Relaxed structures: Im-3m Li(111) on P-3m1 Sc2C(0001)

4 cells of Li(111) on 9 of Sc2C(0001), with [1-10] along [11-20]; the film is strained by +1.4% and +1.4% in the plane and −0.5% along its normal. The learned potential PET-MAD placed the film on the substrate, for up to three pairs of terminations. DFT then relaxed up to 6 Å on each side of the interface, with the rest of the substrate held and the rest of the film rigid, and the same atoms of each slab alone.

The interface (C27Li48Sc54), relaxed in r2SCAN+rVV10:
129
Lattice="9.9667 0 0 -4.9833 8.6314 0 0 0 40.32" pbc="T T F"
Sc 1.676 0.951 7.024
Sc 4.998 0.951 7.024
Sc 8.321 0.951 7.024
Sc 0.015 3.829 7.024
Sc 3.337 3.829 7.024
Sc 6.66 3.829 7.024
Sc -1.646 6.706 7.024
Sc 1.676 6.706 7.024
Sc 4.998 6.706 7.024
C -1.648 2.87 8.188
C 1.675 2.87 8.188
C 4.997 2.87 8.188
C -3.309 5.747 8.188
C 0.013 5.747 8.188
C 3.336 5.747 8.188
C -4.97 8.624 8.188
C -1.648 8.624 8.188
C 1.674 8.624 8.188
Sc 0.016 1.912 9.457
Sc 3.338 1.912 9.457
Sc 6.66 1.912 9.457
Sc -1.645 4.789 9.457
Sc 1.677 4.789 9.457
Sc 4.999 4.789 9.457
Sc -3.306 7.666 9.457
Sc 0.016 7.666 9.457
Sc 3.338 7.666 9.457
Sc 1.661 0.959 12.478
Sc 4.983 0.959 12.478
Sc 8.306 0.959 12.478
Sc 0 3.836 12.478
Sc 3.322 3.836 12.478
Sc 6.645 3.836 12.478
Sc -1.661 6.713 12.478
Sc 1.661 6.713 12.478
Sc 4.983 6.713 12.478
C 0 0 13.713
C 3.322 0 13.713
C 6.645 0 13.713
C -1.661 2.877 13.713
C 1.661 2.877 13.713
C 4.983 2.877 13.713
C -3.322 5.754 13.713
C 0 5.754 13.713
C 3.322 5.754 13.713
Sc 0 1.918 14.947
Sc 3.322 1.918 14.947
Sc 6.645 1.918 14.947
Sc -1.661 4.795 14.947
Sc 1.661 4.795 14.947
Sc 4.983 4.795 14.947
Sc -3.322 7.672 14.947
Sc 0 7.672 14.947
Sc 3.322 7.672 14.947
Sc 6.621 3.851 18.049
Sc 1.639 0.974 18.123
Sc 4.951 0.966 18.087
Sc 8.293 0.965 18.086
Sc -0.01 3.847 18.086
Sc 3.288 3.846 18.087
Sc -1.682 6.741 18.085
Sc 1.638 6.729 18.09
Sc 4.958 6.741 18.085
C 6.621 0.015 19.346
C 4.959 2.892 19.323
C 8.285 2.89 19.32
C -0.024 5.769 19.345
C 3.299 5.77 19.346
C 6.621 5.77 19.322
C 3.3 0.015 19.36
C 9.944 0.015 19.36
C 1.639 2.892 19.361
Sc 6.622 1.957 20.486
Sc -1.705 4.799 20.485
Sc 1.635 4.807 20.53
Sc 4.977 4.801 20.487
Sc -0.028 7.69 20.531
Sc 3.301 7.691 20.53
Sc -0.046 1.948 20.559
Sc 3.318 1.945 20.561
Sc -3.346 7.665 20.555
Li 6.569 0.639 23.067
Li 1.609 0.96 23.081
Li -0.576 5.472 23.063
Li 3.77 5.472 23.056
Li 6.578 3.87 23.325
Li 1.585 3.703 23.436
Li -1.024 8.247 23.434
Li 4.204 8.268 23.439
Li -1 2.498 23.822
Li 4.17 2.503 23.819
Li -3.41 6.638 23.801
Li 1.583 6.769 24.284
Li 6.544 1.184 25.649
Li 1.544 1.108 25.699
Li -1.041 5.356 25.654
Li 4.133 5.355 25.668
Li 1.542 4.045 26.286
Li -0.891 8.268 26.282
Li 3.993 8.264 26.287
Li 6.53 3.964 26.363
Li -0.921 2.53 27.204
Li 4.005 2.528 27.192
Li -3.436 6.896 27.183
Li 1.542 6.869 27.311
Li 1.54 1.119 28.463
Li 6.524 1.119 28.463
Li -0.951 5.435 28.463
Li 4.032 5.435 28.463
Li 1.545 3.999 29.331
Li 6.529 3.999 29.331
Li -0.947 8.315 29.331
Li 4.037 8.315 29.331
Li -0.945 2.565 30.453
Li 4.039 2.565 30.453
Li -3.436 6.88 30.453
Li 1.547 6.88 30.453
Li 1.546 1.126 31.492
Li 6.53 1.126 31.492
Li -0.946 5.442 31.492
Li 4.038 5.442 31.492
Li 1.548 4.01 32.14
Li 6.532 4.01 32.14
Li -0.943 8.326 32.14
Li 4.04 8.326 32.14
Li -0.943 2.572 33.438
Li 4.041 2.572 33.438
Li -3.434 6.888 33.438
Li 1.549 6.888 33.438

The strained slab of Im-3m Li(111) alone (Li48), relaxed in r2SCAN+rVV10:
48
Lattice="9.9667 0 0 -4.9833 8.6314 0 0 0 24" pbc="T T F"
Li 1.519 1.125 6.481
Li 6.502 1.125 6.481
Li -0.973 5.441 6.481
Li 4.011 5.441 6.481
Li 1.522 4.002 7.678
Li 6.505 4.002 7.678
Li -0.97 8.318 7.678
Li 4.014 8.318 7.678
Li -0.966 2.562 8.367
Li 4.018 2.562 8.367
Li -3.458 6.878 8.367
Li 1.526 6.878 8.367
Li 1.527 1.125 9.473
Li 6.51 1.125 9.473
Li -0.965 5.441 9.473
Li 4.018 5.441 9.473
Li 1.531 4.002 10.529
Li 6.514 4.002 10.529
Li -0.961 8.318 10.529
Li 4.023 8.318 10.529
Li -0.96 2.567 11.442
Li 4.024 2.567 11.442
Li -3.451 6.883 11.442
Li 1.532 6.883 11.442
Li 1.536 1.13 12.514
Li 6.519 1.13 12.514
Li -0.956 5.446 12.514
Li 4.028 5.446 12.514
Li 1.541 4.011 13.383
Li 6.524 4.011 13.383
Li -0.951 8.326 13.383
Li 4.032 8.326 13.383
Li -0.949 2.576 14.505
Li 4.034 2.576 14.505
Li -3.441 6.891 14.505
Li 1.543 6.891 14.505
Li 1.542 1.137 15.543
Li 6.525 1.137 15.543
Li -0.95 5.453 15.543
Li 4.033 5.453 15.543
Li 1.544 4.021 16.192
Li 6.527 4.021 16.192
Li -0.948 8.337 16.192
Li 4.035 8.337 16.192
Li -0.947 2.583 17.49
Li 4.036 2.583 17.49
Li -3.439 6.899 17.49
Li 1.545 6.899 17.49
